Relaxed surfaces of Ni3Fe5 (P4/mmm)

Miller indices refer to the conventional cell with roughly a = 2.5 Å, c = 14.4 Å. A slab's termination, or an adsorbate's site, needn't be the most stable one. Unless it was free, the lattice is the bulk crystal's, which may come from another functional.

A (104) slab (20 Fe and 12 Ni atoms, net moment 63 μB), relaxed in RPBE:
32
Lattice="2.5313 0 0 0 17.9158 0 0 0 20.5323" pbc="T T F"
Ni 0 1.605 7.101
Fe 1.266 3.806 7.068
Ni 0 15.097 7.142
Fe 1.266 17.32 7.079
Fe 0 6.111 7.232
Fe 1.266 8.442 7.246
Ni 0 10.667 7.234
Fe 1.266 12.885 7.161
Ni 0 0.1 9.122
Fe 1.266 2.324 9.134
Fe 0 4.649 9.244
Ni 0 13.596 9.197
Fe 1.266 15.813 9.174
Fe 1.266 6.988 9.35
Ni 0 9.185 9.289
Fe 1.266 11.393 9.269
Fe 1.266 0.914 11.182
Ni 0 16.633 11.243
Fe 0 3.253 11.288
Ni 0 12.221 11.335
Fe 1.266 14.425 11.263
Fe 1.266 5.578 11.398
Ni 0 7.802 11.41
Fe 1.266 10.004 11.359
Fe 0 1.791 13.3
Ni 0 15.151 13.298
Fe 1.266 17.376 13.286
Ni 0 6.297 13.432
Ni 0 10.72 13.39
Fe 1.266 12.933 13.371
Fe 1.266 4.096 13.464
Fe 1.266 8.498 13.453

A (104) slab with H added as an adsorbate (40 Fe, 1 H and 24 Ni atoms, net moment 127.6 μB), relaxed in RPBE with the first 32 atoms held:
65
Lattice="5.0626 0 0 0 17.9158 0 0 0 20.5323" pbc="T T F"
Fe 1.266 3.806 5.818
Fe 3.797 3.806 5.818
Fe 1.266 17.32 5.829
Fe 3.797 17.32 5.829
Ni 0 1.605 5.851
Ni 2.531 1.605 5.851
Fe 1.266 12.885 5.911
Fe 3.797 12.885 5.911
Ni 0 15.097 5.892
Ni 2.531 15.097 5.892
Fe 0 6.111 5.982
Fe 2.531 6.111 5.982
Fe 1.266 8.442 5.996
Fe 3.797 8.442 5.996
Ni 0 10.667 5.984
Ni 2.531 10.667 5.984
Ni 0 0.1 7.872
Ni 2.531 0.1 7.872
Fe 1.266 2.324 7.884
Fe 3.797 2.324 7.884
Ni 0 13.596 7.947
Ni 2.531 13.596 7.947
Fe 1.266 15.813 7.924
Fe 3.797 15.813 7.924
Fe 0 4.649 7.994
Fe 2.531 4.649 7.994
Ni 0 9.185 8.039
Ni 2.531 9.185 8.039
Fe 1.266 11.393 8.019
Fe 3.797 11.393 8.019
Fe 1.266 6.988 8.1
Fe 3.797 6.988 8.1
Fe 1.264 0.917 9.937
Fe 3.798 0.917 9.937
Fe 0 3.251 10.025
Fe 2.531 3.26 10.048
Fe 1.266 14.425 10.014
Fe 3.797 14.425 10.014
Ni 0 16.632 9.991
Ni 2.531 16.635 9.995
Fe 1.265 10.003 10.109
Fe 3.797 10.003 10.109
Ni 0 12.223 10.088
Ni 2.531 12.223 10.089
Fe 1.267 5.57 10.163
Fe 3.796 5.57 10.163
Ni 0 7.797 10.162
Ni 2.531 7.799 10.167
Fe 2.531 1.782 12.049
Fe 1.261 17.375 12.036
Fe 3.801 17.375 12.036
Fe 0 1.793 12.065
Ni 0 10.722 12.144
Ni 2.531 10.722 12.144
Fe 1.266 12.93 12.128
Fe 3.797 12.93 12.128
Ni 2.531 15.149 12.051
Ni 0 15.15 12.051
Fe 1.257 4.093 12.237
Fe 3.805 4.093 12.237
Ni 0 6.311 12.19
Ni 2.531 6.288 12.187
Fe 1.267 8.501 12.208
Fe 3.795 8.501 12.208
H 0 3.221 13.169

A (104) slab with H added as an adsorbate (40 Fe, 1 H and 24 Ni atoms, net moment 127.5 μB), relaxed in RPBE with the first 32 atoms held:
65
Lattice="5.0626 0 0 0 17.9158 0 0 0 20.5323" pbc="T T F"
Fe 1.266 3.806 5.818
Fe 3.797 3.806 5.818
Fe 1.266 17.32 5.829
Fe 3.797 17.32 5.829
Ni 0 1.605 5.851
Ni 2.531 1.605 5.851
Fe 1.266 12.885 5.911
Fe 3.797 12.885 5.911
Ni 0 15.097 5.892
Ni 2.531 15.097 5.892
Fe 0 6.111 5.982
Fe 2.531 6.111 5.982
Fe 1.266 8.442 5.996
Fe 3.797 8.442 5.996
Ni 0 10.667 5.984
Ni 2.531 10.667 5.984
Ni 0 0.1 7.872
Ni 2.531 0.1 7.872
Fe 1.266 2.324 7.884
Fe 3.797 2.324 7.884
Ni 0 13.596 7.947
Ni 2.531 13.596 7.947
Fe 1.266 15.813 7.924
Fe 3.797 15.813 7.924
Fe 0 4.649 7.994
Fe 2.531 4.649 7.994
Ni 0 9.185 8.039
Ni 2.531 9.185 8.039
Fe 1.266 11.393 8.019
Fe 3.797 11.393 8.019
Fe 1.266 6.988 8.1
Fe 3.797 6.988 8.1
Fe 1.265 0.915 9.931
Fe 3.798 0.915 9.931
Fe 2.531 3.264 10.023
Fe 1.266 14.427 10.015
Fe 3.797 14.427 10.015
Ni 0 16.632 9.99
Ni 2.531 16.641 10.009
Fe 0 3.232 10.07
Fe 1.266 10.004 10.11
Fe 3.797 10.004 10.11
Ni 0 12.222 10.087
Ni 2.531 12.221 10.086
Fe 1.264 5.575 10.153
Fe 3.799 5.575 10.153
Ni 0 7.801 10.164
Ni 2.531 7.801 10.163
Fe 2.531 1.81 12.017
Ni 0 15.148 12.046
Ni 2.531 15.161 12.048
Fe 1.268 17.38 12.043
Fe 3.794 17.38 12.043
Fe 0 1.793 12.116
Ni 0 10.72 12.144
Ni 2.531 10.72 12.144
Fe 1.267 12.931 12.123
Fe 3.796 12.931 12.123
Fe 1.264 4.094 12.223
Fe 3.799 4.094 12.223
Ni 0 6.296 12.188
Ni 2.531 6.296 12.186
Fe 1.266 8.496 12.21
Fe 3.796 8.496 12.21
H 0 0.266 13.044

A (104) slab with H added as an adsorbate (40 Fe, 1 H and 24 Ni atoms, net moment 127.5 μB), relaxed in RPBE with the first 32 atoms held:
65
Lattice="5.0626 0 0 0 17.9158 0 0 0 20.5323" pbc="T T F"
Fe 1.266 3.806 5.818
Fe 3.797 3.806 5.818
Fe 1.266 17.32 5.829
Fe 3.797 17.32 5.829
Ni 0 1.605 5.851
Ni 2.531 1.605 5.851
Fe 1.266 12.885 5.911
Fe 3.797 12.885 5.911
Ni 0 15.097 5.892
Ni 2.531 15.097 5.892
Fe 0 6.111 5.982
Fe 2.531 6.111 5.982
Fe 1.266 8.442 5.996
Fe 3.797 8.442 5.996
Ni 0 10.667 5.984
Ni 2.531 10.667 5.984
Ni 0 0.1 7.872
Ni 2.531 0.1 7.872
Fe 1.266 2.324 7.884
Fe 3.797 2.324 7.884
Ni 0 13.596 7.947
Ni 2.531 13.596 7.947
Fe 1.266 15.813 7.924
Fe 3.797 15.813 7.924
Fe 0 4.649 7.994
Fe 2.531 4.649 7.994
Ni 0 9.185 8.039
Ni 2.531 9.185 8.039
Fe 1.266 11.393 8.019
Fe 3.797 11.393 8.019
Fe 1.266 6.988 8.1
Fe 3.797 6.988 8.1
Fe 1.267 0.912 9.94
Fe 3.795 0.912 9.94
Fe 2.532 3.249 10.046
Fe 0 3.255 10.035
Fe 1.262 14.424 10.021
Fe 3.801 14.424 10.021
Ni 0 16.626 9.979
Ni 2.531 16.638 9.999
Fe 1.265 10.005 10.11
Fe 3.797 10.005 10.11
Ni 0 12.221 10.08
Ni 2.531 12.222 10.082
Fe 1.266 5.578 10.152
Fe 3.797 5.578 10.152
Ni 0 7.803 10.163
Ni 2.531 7.802 10.164
Ni 2.531 15.141 12.044
Fe 1.254 17.391 12.038
Fe 3.808 17.391 12.038
Fe 2.531 1.788 12.071
Fe 5.062 1.817 12.057
Ni 0 10.722 12.143
Ni 2.531 10.722 12.142
Fe 1.26 12.933 12.113
Fe 3.803 12.933 12.113
Ni 0 15.168 12.088
Fe 1.267 4.1 12.221
Fe 3.795 4.1 12.221
Ni 0 6.302 12.187
Ni 2.531 6.302 12.187
Fe 1.265 8.501 12.21
Fe 3.797 8.501 12.21
H 0 16.588 13.065

A (104) slab (40 Fe and 24 Ni atoms, net moment 128 μB), relaxed in RPBE with the first 32 atoms held:
64
Lattice="5.0626 0 0 0 17.9158 0 0 0 20.5323" pbc="T T F"
Fe 1.266 3.806 5.818
Fe 3.797 3.806 5.818
Fe 1.266 17.32 5.829
Fe 3.797 17.32 5.829
Ni 0 1.605 5.851
Ni 2.531 1.605 5.851
Fe 1.266 12.885 5.911
Fe 3.797 12.885 5.911
Ni 0 15.097 5.892
Ni 2.531 15.097 5.892
Fe 0 6.111 5.982
Fe 2.531 6.111 5.982
Fe 1.266 8.442 5.996
Fe 3.797 8.442 5.996
Ni 0 10.667 5.984
Ni 2.531 10.667 5.984
Ni 0 0.1 7.872
Ni 2.531 0.1 7.872
Fe 1.266 2.324 7.884
Fe 3.797 2.324 7.884
Ni 0 13.596 7.947
Ni 2.531 13.596 7.947
Fe 1.266 15.813 7.924
Fe 3.797 15.813 7.924
Fe 0 4.649 7.994
Fe 2.531 4.649 7.994
Ni 0 9.185 8.039
Ni 2.531 9.185 8.039
Fe 1.266 11.393 8.019
Fe 3.797 11.393 8.019
Fe 1.266 6.988 8.1
Fe 3.797 6.988 8.1
Fe 1.266 0.909 9.934
Fe 3.797 0.909 9.934
Fe 0 3.249 10.044
Fe 2.531 3.25 10.039
Fe 1.266 14.422 10.014
Fe 3.797 14.422 10.014
Ni 0 16.63 9.997
Ni 2.531 16.63 9.996
Fe 1.266 10.003 10.111
Fe 3.797 10.003 10.111
Ni 0 12.221 10.089
Ni 2.531 12.221 10.089
Fe 1.266 5.576 10.152
Fe 3.797 5.576 10.152
Ni 0 7.801 10.163
Ni 2.531 7.801 10.163
Fe 1.266 17.358 12.045
Fe 3.797 17.358 12.045
Fe 0 1.785 12.057
Fe 2.531 1.787 12.05
Ni 0 10.716 12.146
Ni 2.531 10.716 12.146
Fe 1.266 12.923 12.13
Fe 3.797 12.923 12.13
Ni 0 15.14 12.052
Ni 2.531 15.14 12.053
Fe 1.266 4.095 12.22
Fe 3.797 4.095 12.22
Ni 0 6.296 12.187
Ni 2.531 6.297 12.187
Fe 1.266 8.495 12.211
Fe 3.797 8.495 12.211
